Relaxed point defects in BaGaBO3F2 (P63/m)

Each is one defect in a periodic cell, named by the atoms that it adds and removes. Nearby atoms may have rearranged, and its site needn't be the most stable one. Unless it was free, the lattice is the bulk crystal's, which may come from another functional.

Mn in place of one B atom (B7Ba8F16Ga8MnO24, charge -1, atomic moments summing to 4.6 μB), loosely relaxed in r2SCAN:
64
Lattice="0 0 9.5788 9.7883 0 0 4.8942 8.4769 0" pbc="T T T"
Ba 4.925 0.025 0.064
Ba 12.205 4.252 0.062
Ba 4.897 8.432 0.059
F 5.012 2.917 0.387
F 9.662 2.884 0.384
F 7.364 6.929 0.386
F 12.232 7.068 0.412
O 6.705 0.292 2.394
O 4.325 1.224 2.392
O 8.827 1.321 2.392
Mn 2.451 1.4 2.39
B 7.464 1.422 2.393
O 6.922 2.681 2.393
Ga 5.069 2.846 2.394
Ga 9.695 2.967 2.391
O 11.473 3.123 2.393
O 4.072 4.415 2.395
O 8.904 4.652 2.395
O 6.203 5.387 2.394
B 4.839 5.546 2.394
O 11.081 5.656 2.394
B 9.723 5.752 2.393
O 4.237 6.764 2.394
Ga 7.272 6.908 2.39
O 9.132 6.984 2.393
Ga 12.233 7.065 2.397
O 6.229 8.359 2.395
F 5.01 2.915 4.401
F 9.662 2.883 4.398
F 7.364 6.926 4.396
F 12.231 7.066 4.381
Ba 4.927 0.03 4.726
Ba 12.206 4.251 4.728
Ba 4.894 8.436 4.732
Ba 7.338 4.237 4.862
F 2.446 1.41 5.179
F 7.35 1.37 5.221
F 4.856 5.669 5.222
F 9.824 5.672 5.222
Ga 2.447 1.412 7.181
Ga 7.353 1.386 7.181
O 5.505 1.598 7.184
O 10.396 1.592 7.183
B 4.897 2.827 7.183
B 9.788 2.825 7.182
O 3.524 2.915 7.184
O 8.415 2.908 7.183
O 5.654 3.974 7.183
O 10.55 3.964 7.182
Ga 4.866 5.656 7.183
Ga 9.812 5.672 7.183
O 7.962 5.834 7.182
O 12.805 5.818 7.184
O 5.976 7.149 7.182
B 7.345 7.062 7.182
B 12.236 7.064 7.184
O 10.871 7.195 7.184
O 8.107 8.207 7.182
O 13.031 8.181 7.184
F 7.349 1.37 9.142
F 4.855 5.667 9.143
F 9.825 5.671 9.143
F 2.446 1.409 9.184
Ba 7.341 4.245 9.51

Mn in place of one B atom (B7Ba8F16Ga8MnO24, charge +1, atomic moments summing to 2.9 μB), loosely relaxed in r2SCAN:
64
Lattice="0 0 9.5788 9.7883 0 0 4.8942 8.4769 0" pbc="T T T"
F 9.75 2.844 0.436
F 4.926 2.854 0.441
F 7.359 7.024 0.44
F 12.238 7.066 0.443
Mn 2.445 1.415 1.805
O 1.529 0.085 2.386
O 6.599 0.282 2.397
O 4.056 1.277 2.382
O 8.762 1.275 2.383
B 7.393 1.394 2.391
O 6.855 2.661 2.382
O 1.759 2.877 2.384
Ga 5.029 2.901 2.396
Ga 9.654 2.906 2.388
O 4.07 4.492 2.388
O 8.953 4.609 2.386
O 6.224 5.452 2.386
B 4.858 5.619 2.396
O 11.145 5.572 2.395
B 9.785 5.705 2.395
O 4.29 6.861 2.398
Ga 7.349 6.912 2.397
O 9.205 6.951 2.388
Ga 12.24 7.064 2.447
F 4.936 2.848 4.338
F 9.745 2.849 4.331
F 7.348 7.015 4.339
F 12.239 7.066 4.385
Ba 4.894 0.001 4.781
Ba 7.343 4.236 4.829
Ba 12.233 4.238 4.782
Ba 4.899 8.476 4.782
F 2.445 1.411 5.23
F 7.338 1.413 5.192
F 9.789 5.642 5.191
F 4.901 5.65 5.193
Ga 7.349 1.407 7.132
Ga 4.888 5.645 7.134
Ga 9.79 5.657 7.13
O 12.827 5.824 7.138
B 12.237 7.062 7.122
O 10.868 7.171 7.141
O 13.015 8.193 7.14
Ga 2.447 1.411 7.155
O 5.495 1.58 7.177
B 4.891 2.81 7.216
B 9.803 2.828 7.213
O 8.433 2.916 7.168
O 5.651 3.951 7.17
O 10.567 3.965 7.174
O 7.941 5.845 7.169
B 7.332 7.073 7.213
O 5.964 7.164 7.175
O 10.412 1.594 7.287
O 3.516 2.899 7.289
O 8.095 8.219 7.289
F 7.358 1.391 9.105
F 4.874 5.646 9.107
F 9.797 5.668 9.104
F 2.445 1.409 9.387
Ba 7.343 4.237 9.513
Ba 12.22 4.392 9.517
Ba 9.933 8.414 9.52
Ba 14.557 8.38 9.516

Mn in place of one B atom (B7Ba8F16Ga8MnO24, charge +3, atomic moments summing to 1 μB), loosely relaxed in r2SCAN:
64
Lattice="0 0 9.5788 9.7883 0 0 4.8942 8.4769 0" pbc="T T T"
F 2.454 1.392 0.253
F 12.24 7.063 0.414
F 5.021 2.814 0.513
F 9.763 2.947 0.548
F 7.265 6.971 0.526
Mn 2.411 1.418 2.007
O 6.585 0.278 2.374
O 8.824 1.175 2.36
B 7.452 1.318 2.37
O 3.98 1.42 2.446
O 7.035 2.644 2.376
O 1.696 2.794 2.399
Ga 9.319 2.974 2.398
Ga 5.214 3.096 2.387
O 3.962 4.483 2.365
O 8.862 4.777 2.384
O 6.136 5.288 2.383
O 11.15 5.546 2.376
B 4.781 5.589 2.376
B 9.817 5.79 2.374
Ga 7.455 6.601 2.388
O 4.311 6.863 2.374
O 9.267 7.051 2.36
Ga 12.245 7.055 2.385
O 1.699 0.05 2.451
F 9.705 2.93 4.248
F 5.039 2.853 4.263
F 7.308 6.944 4.255
F 12.239 7.063 4.336
Ba 12.214 4.331 4.796
Ba 14.618 8.401 4.796
Ba 9.874 8.464 4.784
Ba 7.332 4.242 4.958
F 2.43 1.415 5.063
F 7.38 1.397 5.195
F 4.867 5.632 5.19
F 9.786 5.687 5.195
Ga 2.444 1.414 6.946
Ga 7.363 1.398 7.145
Ga 4.873 5.641 7.138
Ga 9.79 5.679 7.146
O 12.81 5.819 7.136
B 12.234 7.065 7.13
O 10.869 7.192 7.141
O 13.028 8.184 7.141
O 5.512 1.573 7.157
B 4.89 2.788 7.204
B 9.822 2.843 7.211
O 8.454 2.903 7.174
O 5.626 3.943 7.168
O 10.566 3.988 7.154
O 7.941 5.875 7.171
B 7.311 7.089 7.205
O 5.946 7.16 7.152
O 10.454 1.613 7.305
O 3.507 2.856 7.288
O 8.06 8.252 7.292
F 7.379 1.386 9.111
F 4.858 5.635 9.102
F 9.795 5.689 9.109
Ba 7.336 4.243 9.388
Ba 12.204 4.395 9.48
Ba 9.935 8.438 9.494
Ba 14.572 8.355 9.474

Co in place of one B atom (B7Ba8CoF16Ga8O24, atomic moments summing to 3.9 μB), loosely relaxed in r2SCAN:
64
Lattice="0 0 9.5788 9.7883 0 0 4.8942 8.4769 0" pbc="T T T"
Ba 4.923 0.006 0.018
Ba 12.21 4.26 0.009
Ba 4.891 8.444 0.01
F 4.996 2.894 0.421
F 9.685 2.88 0.421
F 7.352 6.945 0.42
F 12.239 7.067 0.416
O 6.643 0.287 2.393
O 4.181 1.296 2.394
O 8.799 1.285 2.393
Co 2.446 1.412 2.399
B 7.432 1.398 2.392
O 6.909 2.667 2.393
Ga 5.075 2.901 2.394
Ga 9.639 2.944 2.393
O 11.475 2.977 2.399
O 4.055 4.457 2.391
O 8.922 4.649 2.393
O 6.199 5.4 2.393
B 4.836 5.584 2.392
O 11.118 5.608 2.391
B 9.761 5.737 2.391
O 4.269 6.821 2.394
Ga 7.319 6.873 2.393
O 9.176 6.977 2.393
Ga 12.236 7.066 2.391
O 6.371 8.446 2.393
F 4.996 2.897 4.365
F 9.678 2.88 4.365
F 7.349 6.943 4.365
F 12.237 7.067 4.369
Ba 4.918 0.01 4.77
Ba 12.212 4.258 4.781
Ba 4.897 8.445 4.778
Ba 7.339 4.243 4.863
F 2.449 1.413 5.21
F 7.351 1.378 5.222
F 4.859 5.661 5.223
F 9.816 5.673 5.222
Ga 2.448 1.412 7.185
Ga 7.351 1.393 7.183
O 5.502 1.596 7.185
O 10.388 1.589 7.179
B 4.896 2.828 7.183
B 9.787 2.823 7.181
O 3.526 2.923 7.183
O 8.415 2.916 7.184
O 5.661 3.97 7.184
O 10.552 3.963 7.181
Ga 4.875 5.654 7.183
Ga 9.804 5.666 7.183
O 7.953 5.829 7.185
O 12.812 5.819 7.186
B 7.346 7.062 7.182
B 12.236 7.064 7.185
O 5.976 7.153 7.183
O 10.87 7.189 7.184
O 8.114 8.2 7.18
O 13.028 8.185 7.181
F 7.35 1.378 9.143
F 4.863 5.658 9.143
F 9.816 5.668 9.142
F 2.448 1.409 9.159
Ba 7.343 4.242 9.507

Co in place of one B atom (B7Ba8CoF16Ga8O24, charge +2, atomic moments summing to 3.8 μB), loosely relaxed in r2SCAN:
64
Lattice="0 0 9.5788 9.7883 0 0 4.8942 8.4769 0" pbc="T T T"
F 2.375 1.414 0.057
F 12.234 7.079 0.441
F 4.942 2.809 0.495
F 9.73 2.887 0.474
F 7.36 6.93 0.451
Co 2.377 1.425 1.951
O 1.764 2.941 2.341
O 6.503 8.462 2.32
O 6.582 0.305 2.401
O 8.774 1.268 2.393
O 3.974 1.367 2.435
B 7.401 1.399 2.4
O 6.894 2.676 2.399
Ga 9.573 2.945 2.389
Ga 5.075 2.988 2.413
O 4.026 4.512 2.393
O 8.934 4.674 2.407
O 6.19 5.389 2.401
B 4.836 5.622 2.399
O 11.159 5.581 2.407
B 9.808 5.739 2.403
Ga 7.402 6.769 2.385
O 4.304 6.879 2.398
O 9.241 6.992 2.39
Ga 12.244 7.087 2.416
F 4.953 2.842 4.328
F 9.806 2.866 4.291
F 7.342 6.993 4.307
F 12.247 7.083 4.37
Ba 12.239 4.295 4.82
Ba 14.657 8.435 4.82
Ba 9.831 8.455 4.819
Ba 7.344 4.229 4.911
F 2.448 1.399 5.173
F 7.363 1.418 5.203
F 4.902 5.638 5.208
F 9.788 5.654 5.21
Ga 2.441 1.409 7.067
O 12.829 5.824 7.15
B 12.237 7.062 7.139
O 13.016 8.192 7.144
Ga 7.353 1.407 7.155
O 5.499 1.568 7.175
B 4.888 2.792 7.226
B 9.813 2.83 7.223
O 8.444 2.911 7.186
O 5.639 3.938 7.187
O 10.572 3.968 7.176
Ga 4.892 5.638 7.16
Ga 9.788 5.655 7.166
O 7.942 5.855 7.187
B 7.324 7.077 7.233
O 5.957 7.161 7.181
O 10.868 7.169 7.158
O 10.428 1.595 7.299
O 3.51 2.87 7.314
O 8.077 8.234 7.318
F 7.354 1.38 9.121
F 4.866 5.637 9.127
F 9.811 5.665 9.128
Ba 7.332 4.223 9.469
Ba 12.226 4.369 9.504
Ba 9.884 8.428 9.522
Ba 14.583 8.382 9.491

Co in place of one B atom (B7Ba8CoF16Ga8O24, charge +4, atomic moments summing to 3.7 μB), loosely relaxed in r2SCAN:
64
Lattice="0 0 9.5788 9.7883 0 0 4.8942 8.4769 0" pbc="T T T"
F 2.427 1.414 0.143
F 5.013 2.826 0.537
F 9.723 2.937 0.53
F 7.294 6.944 0.531
F 12.239 7.065 0.458
Co 2.424 1.43 2.014
O 1.642 0.047 2.399
O 6.569 0.294 2.401
O 8.794 1.188 2.376
O 4.009 1.394 2.426
B 7.425 1.35 2.395
O 7.002 2.669 2.404
O 1.7 2.85 2.404
Ga 9.397 2.957 2.393
Ga 5.199 3.115 2.403
O 3.966 4.523 2.379
O 8.86 4.738 2.404
O 6.155 5.306 2.402
O 11.145 5.531 2.397
B 4.807 5.615 2.392
B 9.802 5.75 2.394
Ga 7.446 6.643 2.399
O 4.325 6.886 2.396
O 9.281 7.026 2.377
Ga 12.244 7.066 2.407
F 4.993 2.861 4.268
F 9.727 2.902 4.254
F 7.324 6.96 4.261
F 12.241 7.06 4.341
Ba 12.224 4.307 4.785
Ba 14.639 8.427 4.78
Ba 9.857 8.456 4.772
Ba 7.345 4.233 4.926
F 2.448 1.4 5.171
F 7.371 1.407 5.22
F 4.877 5.632 5.229
F 9.78 5.685 5.228
Ga 2.45 1.411 7.037
Ga 7.364 1.399 7.143
O 5.497 1.561 7.131
O 10.563 3.981 7.146
B 12.243 7.064 7.14
O 10.883 7.194 7.147
O 13.037 8.176 7.141
B 4.881 2.78 7.221
B 9.823 2.835 7.224
O 8.462 2.907 7.174
O 5.632 3.922 7.181
Ga 4.874 5.629 7.151
Ga 9.783 5.689 7.152
O 12.802 5.814 7.155
O 7.925 5.864 7.177
B 7.316 7.083 7.233
O 5.955 7.16 7.15
O 10.45 1.613 7.34
O 3.514 2.853 7.338
O 8.057 8.239 7.359
F 7.361 1.396 9.077
F 4.87 5.638 9.086
F 9.791 5.69 9.084
Ba 7.343 4.235 9.432
Ba 12.208 4.373 9.53
Ba 9.92 8.436 9.545
Ba 14.581 8.382 9.532

Co in place of one B atom (B7Ba8CoF16Ga8O24, charge -2, atomic moments summing to 2 μB), loosely relaxed in r2SCAN:
64
Lattice="0 0 9.5788 9.7883 0 0 4.8942 8.4769 0" pbc="T T T"
Ba 7.302 4.246 0.037
Ba 9.815 8.454 0.035
Ba 0.046 0.012 0.09
Ba 2.455 4.199 0.079
F 4.964 2.856 0.345
F 9.666 2.83 0.365
F 7.369 7.039 0.355
F 12.263 7.019 0.408
O 1.442 0.18 2.393
O 6.674 0.224 2.403
O 4.31 0.916 2.389
O 8.707 1.345 2.388
B 7.338 1.409 2.394
Co 2.726 1.737 2.394
O 6.706 2.625 2.394
Ga 4.803 2.733 2.394
Ga 9.69 2.882 2.393
O 11.437 3.135 2.395
O 4.165 4.536 2.395
O 8.92 4.558 2.394
O 6.294 5.568 2.392
O 11.083 5.635 2.392
B 4.929 5.656 2.394
B 9.714 5.68 2.393
O 4.299 6.876 2.393
O 9.115 6.89 2.394
Ga 12.261 7.024 2.393
Ga 7.292 7.157 2.392
F 9.662 2.827 4.419
F 4.963 2.853 4.443
F 7.368 7.04 4.429
F 12.264 7.009 4.379
Ba 0.045 0.012 4.698
Ba 2.458 4.197 4.712
Ba 7.299 4.248 4.752
Ba 9.816 8.456 4.751
F 2.433 1.404 5.243
F 7.344 1.376 5.221
F 9.793 5.63 5.22
F 4.9 5.665 5.221
Ga 2.441 1.406 7.181
Ga 7.353 1.388 7.183
O 5.504 1.593 7.184
O 10.372 1.577 7.183
B 4.898 2.825 7.183
B 9.776 2.811 7.183
O 3.529 2.916 7.182
O 8.405 2.919 7.183
O 10.556 3.941 7.182
O 5.662 3.97 7.183
Ga 9.797 5.634 7.183
Ga 4.888 5.663 7.184
O 7.947 5.82 7.184
O 12.832 5.808 7.185
B 12.241 7.044 7.183
B 7.351 7.059 7.183
O 10.871 7.145 7.182
O 5.983 7.162 7.183
O 8.123 8.193 7.182
O 13.011 8.177 7.183
F 2.434 1.405 9.119
F 7.341 1.375 9.145
F 9.795 5.63 9.146
F 4.899 5.663 9.147

Co in place of one B atom (B7Ba8CoF16Ga8O24, charge -4), loosely relaxed in r2SCAN:
64
Lattice="0 0 9.5788 9.7883 0 0 4.8942 8.4769 0" pbc="T T T"
Ba 2.535 4.245 0.089
Ba 0.114 0.098 0.17
F 10.133 2.902 0.233
Ba 7.373 4.091 0.159
F 7.448 6.774 0.208
Ba 9.682 8.427 0.151
F 4.84 2.908 0.432
F 12.332 7.126 0.455
O 8.267 1.952 1.519
B 7.176 1.637 2.238
Ga 10.011 2.71 2.287
O 9.203 4.425 2.324
Co 2.27 0.914 2.444
O 4.147 1.065 2.36
O 2.169 2.864 2.42
O 6.366 5.551 2.434
B 9.899 5.601 2.359
O 11.281 5.598 2.37
B 5.007 5.672 2.434
O 9.25 6.781 2.399
O 4.406 6.912 2.413
Ga 12.354 7.12 2.421
Ga 7.338 7.233 2.353
O 6.773 0.336 2.517
Ga 4.533 2.798 2.477
O 4.163 4.609 2.451
O 10.204 0.943 2.578
O 6.417 2.712 2.652
F 9.739 2.9 4.413
F 12.303 7.014 4.382
F 4.614 2.88 4.501
Ba 9.654 8.45 4.614
Ba 7.385 4.226 4.693
Ba 12.139 4.206 4.725
F 7.396 6.843 4.769
Ba 5.073 8.412 4.809
F 7.444 1.411 5.171
F 9.839 5.644 5.233
F 2.45 1.401 5.314
F 4.875 5.625 5.269
O 5.441 1.59 6.909
Ga 7.289 1.369 7.089
B 4.885 2.825 7.078
O 13.03 8.191 7.148
Ga 2.493 1.394 7.212
O 10.418 1.561 7.226
B 9.793 2.782 7.218
O 8.421 2.851 7.25
O 3.524 2.957 7.2
O 5.692 3.935 7.172
O 10.548 3.93 7.159
Ga 4.925 5.626 7.228
Ga 9.823 5.64 7.203
O 7.988 5.771 7.243
O 12.863 5.823 7.241
B 7.384 7.007 7.229
B 12.265 7.058 7.188
O 10.899 7.151 7.171
O 8.139 8.157 7.227
O 6.014 7.112 7.252
F 6.986 1.341 8.964
F 2.549 1.403 9.108
F 4.925 5.609 9.18
F 9.935 5.642 9.151

Co in place of one B atom (B7Ba8CoF16Ga8O24, charge -3, atomic moments summing to 1 μB), loosely relaxed in r2SCAN:
64
Lattice="0 0 9.5788 9.7883 0 0 4.8942 8.4769 0" pbc="T T T"
Ba 9.81 0.086 0.087
Ba 2.523 4.246 0.075
Ba 9.738 8.428 0.101
F 10.123 2.879 0.246
Ba 7.389 4.095 0.173
F 7.428 6.846 0.259
F 4.828 2.879 0.447
F 12.316 7.133 0.439
O 8.316 1.92 1.609
B 7.18 1.628 2.269
Ga 10.012 2.715 2.301
O 9.2 4.434 2.33
Co 2.313 0.945 2.423
O 4.13 1.065 2.374
O 2.17 2.894 2.417
O 4.17 4.624 2.449
O 6.364 5.576 2.429
B 9.898 5.608 2.363
O 11.278 5.603 2.371
B 5.003 5.693 2.426
O 9.253 6.795 2.401
O 4.4 6.935 2.399
Ga 12.345 7.116 2.413
Ga 7.368 7.207 2.358
O 6.747 0.33 2.51
Ga 4.54 2.814 2.478
O 10.317 0.918 2.551
O 6.417 2.713 2.64
F 9.725 2.843 4.37
F 12.305 7.026 4.386
F 4.609 2.858 4.491
F 7.393 6.912 4.641
Ba 7.381 4.235 4.699
Ba 12.145 4.212 4.739
Ba 9.738 8.444 4.672
Ba 4.995 8.413 4.847
F 7.412 1.4 5.179
F 9.82 5.643 5.227
F 2.437 1.364 5.292
F 4.893 5.628 5.265
O 5.446 1.574 6.971
Ga 7.295 1.383 7.107
B 4.878 2.812 7.106
Ga 2.485 1.378 7.209
O 10.414 1.562 7.219
B 9.794 2.788 7.213
O 3.515 2.932 7.21
O 8.423 2.862 7.239
O 5.68 3.925 7.181
O 10.55 3.934 7.154
Ga 4.931 5.621 7.227
Ga 9.808 5.635 7.199
O 7.968 5.773 7.225
O 12.869 5.823 7.233
B 7.377 7.014 7.22
O 6.006 7.126 7.233
O 10.895 7.142 7.171
B 12.262 7.052 7.191
O 8.147 8.151 7.213
O 13.022 8.193 7.164
F 7.064 1.35 9.003
F 2.526 1.347 9.126
F 9.896 5.644 9.148
F 4.932 5.619 9.177

Co in place of one B atom (B7Ba8CoF16Ga8O24, charge -1, atomic moments summing to 2.9 μB), loosely relaxed in r2SCAN:
64
Lattice="0 0 9.5788 9.7883 0 0 4.8942 8.4769 0" pbc="T T T"
Ba 4.906 0.025 0.052
Ba 12.202 4.211 0.067
Ba 4.91 8.459 0.054
F 5.006 2.921 0.399
F 9.669 2.872 0.383
F 7.351 6.96 0.392
F 12.229 7.058 0.418
O 6.681 0.284 2.389
O 4.317 1.242 2.396
O 8.806 1.305 2.39
Co 2.55 1.371 2.394
B 7.445 1.412 2.391
O 6.908 2.676 2.394
Ga 5.07 2.873 2.393
Ga 9.709 2.928 2.391
O 11.493 3.003 2.398
O 4.078 4.445 2.394
O 8.925 4.616 2.394
O 6.212 5.425 2.395
B 4.847 5.578 2.392
O 11.09 5.628 2.391
B 9.728 5.727 2.392
O 4.252 6.801 2.391
Ga 7.265 6.958 2.388
O 9.131 6.959 2.394
Ga 12.23 7.059 2.397
O 6.267 8.461 2.394
F 5.005 2.923 4.388
F 9.663 2.868 4.398
F 7.348 6.96 4.386
F 12.228 7.058 4.372
Ba 4.916 0.026 4.739
Ba 12.205 4.22 4.726
Ba 4.897 8.46 4.737
Ba 7.345 4.243 4.833
F 2.443 1.413 5.229
F 7.339 1.376 5.222
F 4.86 5.67 5.223
F 9.815 5.669 5.221
Ga 2.443 1.413 7.181
Ga 7.346 1.389 7.182
O 5.498 1.601 7.186
O 10.379 1.587 7.179
B 4.894 2.834 7.183
B 9.779 2.821 7.181
O 3.525 2.926 7.181
O 8.406 2.915 7.184
O 5.659 3.976 7.183
O 10.546 3.958 7.182
Ga 4.862 5.656 7.184
Ga 9.812 5.665 7.184
O 7.958 5.827 7.182
O 12.803 5.818 7.189
O 5.977 7.148 7.183
B 7.346 7.059 7.181
B 12.232 7.063 7.188
O 10.866 7.191 7.187
O 8.112 8.198 7.178
O 13.023 8.183 7.187
F 2.443 1.411 9.131
F 7.34 1.377 9.143
F 4.861 5.665 9.145
F 9.815 5.666 9.145
Ba 7.349 4.25 9.54

Co in place of one B atom (B7Ba8CoF16Ga8O24, charge +1, atomic moments summing to 2.9 μB), loosely relaxed in r2SCAN:
64
Lattice="0 0 9.5788 9.7883 0 0 4.8942 8.4769 0" pbc="T T T"
F 7.366 6.906 0.447
F 12.247 7.087 0.428
F 4.985 2.863 0.458
F 9.717 2.891 0.465
O 6.601 0.308 2.393
O 8.79 1.278 2.392
Co 2.339 1.425 2.393
O 4.006 1.384 2.394
B 7.416 1.4 2.392
O 6.905 2.677 2.393
O 1.727 2.985 2.395
Ga 5.074 2.974 2.394
Ga 9.582 2.966 2.392
O 4.02 4.501 2.395
O 8.927 4.695 2.395
O 6.183 5.369 2.395
B 4.829 5.611 2.394
O 11.152 5.601 2.392
B 9.806 5.76 2.393
Ga 7.39 6.755 2.392
O 4.303 6.868 2.393
O 9.23 7.008 2.394
Ga 12.25 7.089 2.393
O 6.501 8.412 2.393
F 4.985 2.863 4.329
F 9.716 2.89 4.319
F 7.366 6.905 4.337
F 12.247 7.085 4.359
Ba 12.229 4.286 4.824
Ba 4.877 8.422 4.837
Ba 9.81 8.474 4.813
Ba 7.334 4.224 4.91
F 2.432 1.403 5.195
F 7.358 1.383 5.222
F 4.866 5.649 5.223
F 9.82 5.665 5.223
Ga 2.441 1.407 7.18
Ga 7.348 1.394 7.181
O 5.498 1.587 7.184
O 10.382 1.583 7.183
B 4.891 2.816 7.183
B 9.788 2.82 7.183
O 3.521 2.914 7.184
O 8.416 2.915 7.183
O 5.657 3.958 7.183
O 10.555 3.957 7.182
Ga 4.879 5.644 7.182
Ga 9.801 5.659 7.183
O 7.952 5.826 7.183
O 12.815 5.82 7.183
O 5.973 7.147 7.182
B 7.345 7.057 7.182
B 12.235 7.063 7.184
O 10.868 7.185 7.183
O 8.109 8.198 7.182
O 13.026 8.184 7.183
F 7.356 1.382 9.141
F 4.866 5.646 9.142
F 9.821 5.665 9.141
F 2.432 1.401 9.168
Ba 7.337 4.23 9.464
Ba 12.228 4.287 9.547
Ba 4.877 8.418 9.533
Ba 9.809 8.468 9.557

Co in place of one B atom (B7Ba8CoF16Ga8O24, charge +3, atomic moments summing to 4.7 μB), loosely relaxed in r2SCAN:
64
Lattice="0 0 9.5788 9.7883 0 0 4.8942 8.4769 0" pbc="T T T"
F 2.363 1.408 0.094
F 12.232 7.08 0.439
F 4.948 2.815 0.498
F 9.731 2.919 0.474
F 7.355 6.906 0.459
Co 2.373 1.416 1.985
O 6.523 8.441 2.343
O 6.593 0.305 2.402
O 8.78 1.275 2.38
O 3.977 1.37 2.446
B 7.407 1.402 2.397
O 6.896 2.676 2.404
O 1.759 2.934 2.36
Ga 5.074 2.988 2.414
Ga 9.572 2.958 2.389
O 4.021 4.516 2.385
O 8.924 4.692 2.408
O 6.183 5.376 2.402
B 4.834 5.623 2.393
O 11.161 5.574 2.404
B 9.813 5.745 2.398
Ga 7.418 6.742 2.388
O 4.307 6.88 2.388
O 9.256 7.002 2.381
Ga 12.244 7.082 2.408
F 4.95 2.861 4.329
F 9.789 2.88 4.293
F 7.358 6.96 4.307
F 12.253 7.081 4.36
Ba 12.237 4.298 4.774
Ba 4.883 8.425 4.767
Ba 9.83 8.461 4.771
Ba 7.339 4.233 4.876
F 2.447 1.388 5.192
F 7.375 1.41 5.209
F 4.889 5.647 5.223
F 9.797 5.675 5.224
Ga 2.447 1.407 7.065
Ga 7.353 1.391 7.141
O 5.494 1.567 7.134
O 10.556 3.974 7.147
O 12.802 5.815 7.147
B 12.241 7.065 7.135
O 13.038 8.178 7.136
B 4.881 2.788 7.225
B 9.812 2.829 7.226
O 8.45 2.901 7.182
O 5.63 3.931 7.188
Ga 4.872 5.634 7.154
Ga 9.793 5.686 7.158
O 7.936 5.855 7.181
B 7.322 7.072 7.243
O 5.961 7.154 7.167
O 10.88 7.199 7.152
O 10.438 1.606 7.334
O 3.51 2.859 7.347
O 8.062 8.231 7.366
F 7.346 1.38 9.085
F 4.856 5.644 9.099
F 9.818 5.681 9.094
Ba 7.329 4.22 9.5
Ba 12.218 4.367 9.548
Ba 14.587 8.381 9.54
Ba 9.883 8.438 9.567

Cu in place of one B atom (B7Ba8CuF16Ga8O24, charge -2), loosely relaxed in r2SCAN:
64
Lattice="0 0 9.5788 9.7883 0 0 4.8942 8.4769 0" pbc="T T T"
Ba 9.772 0.001 0.047
Ba 7.366 4.268 0.005
Ba 4.873 0.039 0.085
Ba 2.438 4.182 0.083
F 9.739 2.848 0.342
F 4.972 2.939 0.355
F 7.347 7.014 0.359
F 12.183 7.065 0.392
O 6.702 0.301 2.373
Cu 2.573 1.032 2.389
O 4.359 1.221 2.387
O 8.778 1.378 2.372
B 7.424 1.462 2.375
O 6.846 2.707 2.382
O 1.864 2.928 2.376
Ga 4.997 2.856 2.389
Ga 9.88 2.861 2.379
O 4.133 4.473 2.387
O 8.987 4.519 2.379
O 6.25 5.532 2.383
B 4.882 5.62 2.379
O 11.116 5.583 2.378
B 9.745 5.655 2.378
O 4.202 6.797 2.365
O 9.153 6.88 2.382
Ga 7.273 7.133 2.387
Ga 12.198 7.06 2.374
O 5.995 8.449 2.391
F 9.742 2.844 4.411
F 4.978 2.943 4.418
F 7.359 6.999 4.409
F 12.189 7.066 4.357
Ba 4.878 0.039 4.687
Ba 9.767 0.001 4.722
Ba 2.438 4.181 4.681
Ba 7.367 4.26 4.763
F 2.447 1.417 5.221
F 7.334 1.403 5.211
F 9.808 5.647 5.21
F 4.867 5.68 5.206
Ga 2.443 1.416 7.165
Ga 7.332 1.408 7.175
O 5.488 1.605 7.17
O 10.379 1.588 7.171
B 4.891 2.841 7.168
B 9.781 2.823 7.175
O 3.521 2.933 7.168
O 8.408 2.921 7.172
O 5.66 3.979 7.17
O 10.551 3.957 7.176
Ga 4.866 5.659 7.167
Ga 9.805 5.657 7.174
O 7.952 5.829 7.169
O 12.81 5.831 7.17
B 7.343 7.062 7.165
B 12.221 7.067 7.175
O 5.973 7.154 7.167
O 10.855 7.182 7.174
O 8.108 8.201 7.163
O 12.998 8.199 7.176
F 2.451 1.412 9.109
F 7.326 1.409 9.135
F 4.87 5.677 9.128
F 9.798 5.652 9.136

Cu in place of one B atom (B7Ba8CuF16Ga8O24, charge +2, atomic moments summing to 1.8 μB), loosely relaxed in r2SCAN:
64
Lattice="0 0 9.5788 9.7883 0 0 4.8942 8.4769 0" pbc="T T T"
Ba 4.921 0.036 0.052
F 9.49 2.866 0.417
F 12.293 6.973 0.418
F 4.973 2.895 0.468
F 7.229 7.219 0.715
O 1.548 1.453 1.986
O 11.293 2.798 2.22
Ga 9.322 2.936 2.329
O 8.887 4.745 2.344
Ga 12.337 6.966 2.346
O 6.659 0.165 2.389
O 4.334 1.218 2.45
O 8.805 1.155 2.42
B 7.436 1.269 2.4
O 6.974 2.582 2.406
Ga 5.095 2.885 2.433
O 4.054 4.451 2.435
B 4.884 5.544 2.435
O 11.218 5.455 2.378
B 9.897 5.713 2.387
Ga 7.58 6.466 2.35
O 4.409 6.821 2.391
O 6.24 5.258 2.467
O 9.355 6.972 2.452
Cu 2.767 0.972 3.198
F 7.125 7.505 3.854
F 9.661 2.946 4.233
F 12.298 6.971 4.338
F 5.011 2.89 4.4
Ba 12.216 4.298 4.837
Ba 10.082 8.4 4.873
Ba 14.52 8.445 4.865
Ba 7.318 4.147 4.966
F 2.376 1.428 5.055
F 4.949 5.69 5.226
F 7.381 1.39 5.26
F 9.733 5.699 5.254
O 8.112 8.193 7.029
O 10.398 1.598 7.115
B 4.877 2.807 7.135
O 3.507 2.89 7.071
B 7.323 7.077 7.14
Ga 2.446 1.385 7.16
O 5.497 1.585 7.182
B 9.784 2.824 7.186
O 8.408 2.89 7.217
O 5.627 3.958 7.178
O 10.528 3.975 7.209
Ga 4.886 5.668 7.185
Ga 9.758 5.664 7.244
O 7.899 5.83 7.19
O 12.829 5.796 7.188
B 12.231 7.029 7.241
O 5.958 7.194 7.191
O 13.007 8.166 7.218
Ga 7.338 1.372 7.255
O 10.868 7.145 7.257
F 2.471 1.385 9.077
F 4.913 5.666 9.142
F 7.306 1.359 9.184
F 9.685 5.686 9.194
Ba 7.25 4.188 9.41
Ba 2.487 4.224 9.515
Ba 9.748 0.002 9.551
